Relaxed structures: P6/mmm BaAg5(11-21) on Fm-3m HfB12(100)

1 cell of BaAg5(11-21) on 2 of HfB12(100), with [2-1-1-3] along [001]; the film is strained by +3.2% and −3.5% in the plane and +0.5% along its normal. The learned potential PET-MAD placed the film on the substrate, for up to three pairs of terminations. DFT then relaxed up to 6 Å on each side of the interface, with the rest of the substrate held and the rest of the film rigid, and the same atoms of each slab alone.

The interface (25 Ag, 72 B, 5 Ba and 6 Hf atoms), relaxed in r2SCAN+rVV10:
108
Lattice="5.2068 5.2068 0 -5.2068 5.2068 0 0 0 35.84" pbc="T T F"
B -0.987 4.213 6.74
B -4.209 6.199 6.743
B 0.997 6.199 6.743
B -0.987 9.42 6.74
B -0.585 0.585 6.838
B -4.619 4.624 6.824
B 0.588 4.624 6.824
B -0.585 5.792 6.838
B -1.954 3.252 7.579
B -3.246 7.164 7.579
B 1.96 7.164 7.579
B -1.954 8.459 7.579
B -1.571 1.574 7.8
B -3.631 3.632 7.79
B 1.576 3.632 7.79
B -1.571 6.781 7.8
B -0.842 2.642 8.989
B 0.848 2.566 8.99
B -2.57 4.362 8.989
B 2.637 4.362 8.989
B -2.646 6.051 8.99
B 2.561 6.051 8.99
B -0.842 7.849 8.989
B 0.848 7.772 8.99
Hf 0.002 5.203 9.244
Hf 0.002 10.409 9.244
B -1.727 1.729 10.255
B 1.711 1.711 10.257
B -3.475 3.478 10.26
B -1.708 3.498 10.254
B 1.732 3.478 10.26
B 3.499 3.498 10.254
B -1.727 6.935 10.255
B 1.711 6.918 10.257
B -0.884 0.884 11.458
B 0.884 0.884 11.458
B -4.323 4.323 11.458
B -0.884 4.323 11.458
B 0.884 4.323 11.458
B 4.323 4.323 11.458
B -0.884 6.091 11.458
B 0.884 6.091 11.458
Hf -2.564 7.833 12.624
Hf 2.573 7.819 12.604
B 0 3.387 12.661
B -1.812 5.202 12.662
B 1.811 5.199 12.663
B -0.002 7.01 12.658
B 0.004 8.666 12.739
B -0.005 1.722 12.775
B -3.472 5.223 12.759
B 3.471 5.233 12.757
B -0.925 6.124 13.85
B -0.916 4.277 13.857
B 0.911 4.278 13.853
B 0.927 6.127 13.854
B -0.892 9.512 14.03
B 0.892 9.509 14.031
B -4.331 6.069 14.11
B 4.324 6.075 14.104
B 1.812 6.998 15.039
B -1.753 3.401 15.072
B 1.732 3.408 15.083
B -1.801 6.982 15.052
B -3.505 3.528 15.346
B 3.494 3.52 15.312
B 1.652 1.652 15.433
B -1.65 1.652 15.45
Hf 0 5.221 15.837
Hf -0.008 10.198 16.194
B -2.222 4.36 16.43
B 2.219 4.359 16.429
B -0.887 7.499 16.437
B 0.88 7.502 16.422
B -0.896 2.993 16.541
B -2.2 6.118 16.468
B 2.206 6.115 16.455
B 0.897 2.998 16.552
Ag -3.708 6.4 18.254
Ag 3.696 6.4 18.259
Ag -2.946 3.53 18.383
Ag 2.968 3.511 18.36
Ba 0 5.806 18.934
Ag -0.001 9.641 19.666
Ag -2.71 5.134 20.897
Ag 2.714 5.136 20.889
Ba 0.007 2.429 21.016
Ag -1.752 7.718 20.955
Ag 1.761 7.718 20.959
Ag 0.008 5.86 22.254
Ag -1.727 3.982 23.395
Ag 1.744 3.982 23.395
Ag -2.595 6.586 23.395
Ag 2.612 6.586 23.395
Ba 0.009 9.189 23.395
Ag 0.009 2.146 24.638
Ag -2.595 2.84 25.827
Ag 2.614 2.84 25.828
Ag -3.519 5.462 25.832
Ba 0.008 5.465 25.834
Ag 3.538 5.463 25.834
Ag 0.008 8.837 27.108
Ag -2.514 4.316 28.216
Ag 2.529 4.316 28.215
Ag -1.685 6.956 28.297
Ag 1.702 6.955 28.293
Ba 0.007 1.614 28.542
Ag 0.009 4.959 29.14

The strained slab of P6/mmm BaAg5(11-21) alone (25 Ag and 5 Ba atoms), relaxed in r2SCAN+rVV10:
30
Lattice="5.2068 5.2068 0 -5.2068 5.2068 0 0 0 24" pbc="T T F"
Ba 0.008 6.195 6.571
Ag -3.572 6.275 6.704
Ag 3.588 6.275 6.706
Ag -2.619 3.623 6.862
Ag 2.636 3.623 6.864
Ag 0.009 9.589 7.977
Ba 0.01 2.509 9.167
Ag -2.603 5.122 9.211
Ag 2.623 5.122 9.211
Ag -1.641 7.702 9.227
Ag 1.661 7.702 9.226
Ag 0.01 5.77 10.38
Ag -1.725 3.987 11.663
Ag 1.747 3.987 11.663
Ag -2.592 6.59 11.663
Ag 2.614 6.59 11.663
Ba 0.011 9.194 11.663
Ag 0.011 2.15 12.906
Ag -2.592 2.845 14.096
Ag 2.617 2.844 14.096
Ag -3.517 5.466 14.1
Ba 0.011 5.47 14.102
Ag 3.54 5.468 14.102
Ag 0.01 8.842 15.376
Ag -2.512 4.321 16.484
Ag 2.531 4.321 16.483
Ag -1.683 6.961 16.566
Ag 1.704 6.96 16.561
Ba 0.009 1.618 16.81
Ag 0.011 4.963 17.408

The interface (25 Ag, 72 B, 5 Ba and 6 Hf atoms), relaxed in r2SCAN+rVV10:
108
Lattice="5.2068 5.2068 0 -5.2068 5.2068 0 0 0 35.84" pbc="T T F"
B -0.274 1.515 6.967
B -1.516 5.48 6.971
B 3.691 5.48 6.971
B -0.274 6.722 6.967
B -0.061 3.142 7.239
B -3.145 5.266 7.237
B 2.062 5.266 7.237
B -0.061 8.348 7.239
Hf -2.518 2.523 7.503
Hf -2.518 7.729 7.503
B -4.203 4.203 8.113
B 1.004 4.203 8.113
B -0.883 4.284 8.21
B -4.282 6.094 8.206
B 0.925 6.094 8.206
B -0.883 9.491 8.21
B -0.818 0.821 8.463
B -0.818 6.028 8.463
B -3.47 3.471 9.481
B -1.682 3.482 9.518
B 1.737 3.471 9.481
B -3.48 6.89 9.517
B 1.727 6.89 9.517
B -1.682 8.689 9.518
B -1.686 1.689 9.622
B -1.686 6.895 9.622
Hf -0.002 0.003 10.813
B -0.817 2.641 10.805
B 0.858 2.616 10.774
B -2.616 4.35 10.775
B 2.59 4.35 10.775
Hf -0.002 5.21 10.813
B -2.641 6.024 10.805
B 2.566 6.024 10.805
B -0.817 7.848 10.805
B 0.858 7.823 10.774
B -1.719 1.719 12.046
B 1.719 1.719 12.046
B -3.487 3.487 12.046
B -1.719 3.487 12.046
B 1.719 3.487 12.046
B 3.487 3.487 12.046
B -1.719 6.926 12.046
B 1.719 6.926 12.046
B -0.852 0.852 13.191
B -4.349 4.349 13.226
B -0.898 4.315 13.232
B 0.872 4.335 13.239
B -0.871 6.077 13.236
B 0.895 6.106 13.236
B 0.908 0.912 13.258
B 4.293 4.3 13.259
Hf -2.605 2.619 14.235
Hf 2.592 2.6 14.253
B -0.008 1.773 14.484
B -0.064 3.443 14.481
B -1.758 5.149 14.498
B -3.433 5.228 14.497
B 3.435 5.22 14.484
B 1.766 5.266 14.488
B 0.057 6.97 14.491
B -0.026 8.642 14.501
B 1.024 4.167 15.626
B -1.005 6.221 15.633
B -1.032 1.04 15.682
B -4.187 4.188 15.678
B 0.661 0.68 15.874
B -0.645 4.534 15.912
B 4.519 4.556 15.878
B 0.682 5.856 15.897
B -1.983 2.017 16.746
B 1.972 3.222 16.71
B -1.988 7.183 16.688
B 1.978 8.427 16.73
B 1.604 1.617 16.856
B -1.568 3.593 16.923
B 3.566 3.626 16.873
B 1.642 6.751 16.946
Ag -0.176 7.535 18.115
Ag -2.108 5.356 18.368
Ba -0.316 0.388 18.703
Ag 1.495 5.313 18.722
Ag 2.302 2.754 19.025
Ag 2.359 8.003 19.065
Ag -0.321 3.62 20.036
Ag 2.285 4.332 21.34
Ag -2.875 4.366 21.331
Ba -0.309 6.831 21.342
Ag 1.371 1.727 21.401
Ag 3.212 6.932 21.44
Ag 4.905 5.017 22.582
Ba -0.302 3.181 23.805
Ag 3.169 3.181 23.805
Ag -2.906 5.784 23.805
Ag 2.301 5.784 23.805
Ag 1.433 8.388 23.805
Ag -0.303 6.568 25.062
Ag -1.971 4.659 26.229
Ag 1.367 4.657 26.225
Ag -2.9 7.244 26.257
Ag 2.298 7.244 26.257
Ba -0.303 9.863 26.252
Ag -0.302 2.799 27.484
Ag -2.896 3.541 28.626
Ag 2.292 3.54 28.624
Ag -3.908 6.086 28.716
Ag 3.302 6.089 28.718
Ba -0.302 6.186 28.871

The strained slab of P6/mmm BaAg5(11-21) alone (25 Ag and 5 Ba atoms), relaxed in r2SCAN+rVV10:
30
Lattice="5.2068 5.2068 0 -5.2068 5.2068 0 0 0 24" pbc="T T F"
Ag -0.341 7.39 6.563
Ba -0.342 0.409 7.123
Ag -2.089 5.452 7.442
Ag 1.406 5.453 7.442
Ag 2.362 2.89 7.534
Ag 2.163 8.096 7.536
Ag -0.34 3.604 8.64
Ba -0.34 6.96 9.81
Ag 1.312 1.699 9.867
Ag -2.904 4.341 9.925
Ag 2.225 4.34 9.924
Ag 3.215 6.906 9.868
Ag 4.868 5.027 11.085
Ba -0.339 3.211 12.338
Ag 3.133 3.211 12.338
Ag -2.942 5.814 12.338
Ag 2.265 5.814 12.338
Ag 1.397 8.418 12.338
Ag -0.339 6.597 13.595
Ag -2.007 4.689 14.762
Ag 1.331 4.687 14.758
Ag -2.936 7.274 14.79
Ag 2.262 7.274 14.79
Ba -0.339 9.893 14.785
Ag -0.339 2.828 16.017
Ag -2.932 3.571 17.159
Ag 2.256 3.569 17.157
Ag -3.944 6.116 17.249
Ag 3.266 6.119 17.252
Ba -0.338 6.215 17.404

The interface (25 Ag, 72 B, 5 Ba and 6 Hf atoms), relaxed in r2SCAN+rVV10:
108
Lattice="5.2068 5.2068 0 -5.2068 5.2068 0 0 0 35.84" pbc="T T F"
B -0.274 1.515 6.704
B -1.516 5.48 6.708
B 3.691 5.48 6.708
B -0.274 6.722 6.704
B -0.061 3.142 6.976
B -3.145 5.266 6.974
B 2.062 5.266 6.974
B -0.061 8.348 6.976
Hf -2.518 2.523 7.24
Hf -2.518 7.729 7.24
B -4.203 4.203 7.849
B 1.004 4.203 7.849
B -0.883 4.284 7.947
B -4.282 6.094 7.942
B 0.925 6.094 7.942
B -0.883 9.491 7.947
B -0.818 0.821 8.2
B -0.818 6.028 8.2
B -3.47 3.471 9.217
B 1.737 3.471 9.217
B -1.682 3.482 9.255
B -3.48 6.89 9.254
B 1.727 6.89 9.254
B -1.682 8.689 9.255
B -1.686 1.689 9.359
B -1.686 6.895 9.359
B -0.817 2.641 10.541
B 0.858 2.616 10.51
B -2.616 4.35 10.511
B 2.59 4.35 10.511
B -2.641 6.024 10.542
B 2.566 6.024 10.542
B -0.817 7.848 10.541
B 0.858 7.823 10.51
Hf -0.002 0.003 10.55
Hf -0.002 5.21 10.55
B -1.719 1.719 11.783
B 1.719 1.719 11.783
B -3.487 3.487 11.783
B -1.719 3.487 11.783
B 1.719 3.487 11.783
B 3.487 3.487 11.783
B -1.719 6.926 11.783
B 1.719 6.926 11.783
B 0.851 0.868 12.937
B 0.857 6.055 12.948
B -0.859 4.339 12.959
B 0.913 4.291 13.013
B 4.322 4.343 12.969
B -0.901 6.101 12.979
B 4.302 6.109 12.975
B 0.893 9.514 12.971
Hf -2.626 2.627 13.961
Hf -2.581 7.784 13.991
B -0.031 1.747 14.237
B 0.011 3.416 14.246
B -3.427 5.212 14.192
B -1.766 5.233 14.224
B 3.441 5.267 14.24
B -0.026 6.95 14.223
B 0.016 8.614 14.192
B 1.767 5.207 14.263
B -1.052 4.168 15.414
B -4.158 6.22 15.402
B 0.977 6.227 15.447
B -1.025 9.361 15.37
B 0.684 9.715 15.528
B -0.633 0.638 15.641
B 0.635 4.522 15.668
B -0.693 5.858 15.662
B 1.619 8.669 16.317
B 1.993 2.002 16.478
B -1.976 3.125 16.466
B 3.214 3.226 16.463
B 2.055 7.103 16.472
B 1.555 3.58 16.688
B 3.665 6.733 16.723
B -1.621 6.764 16.715
Ag 2.554 5.247 18.052
Ba -4.254 5.356 18.383
Ag -0.6 5.362 18.358
Ag -1.257 2.679 18.655
Ag -1.51 7.955 18.701
Ag 1.14 3.575 19.791
Ba 1.193 6.89 20.791
Ag -1.423 4.287 20.955
Ag 3.688 4.3 20.987
Ag -2.339 6.846 21.045
Ag -0.544 1.665 21.08
Ag -4.039 4.939 22.191
Ag -2.297 3.119 23.432
Ba 1.174 3.119 23.432
Ag -1.429 5.722 23.432
Ag 3.778 5.722 23.432
Ag -0.561 8.326 23.432
Ag 1.175 6.489 24.676
Ag -1.427 1.976 25.866
Ba -4.033 4.602 25.871
Ag -0.503 4.6 25.871
Ag 2.853 4.598 25.87
Ag -1.429 7.183 25.865
Ag 1.174 2.767 27.145
Ag -0.52 0.886 28.335
Ag -1.512 3.452 28.253
Ag -2.339 6.092 28.331
Ag -1.349 8.659 28.253
Ba 1.172 5.957 28.579
Ag -4.032 4.095 29.177
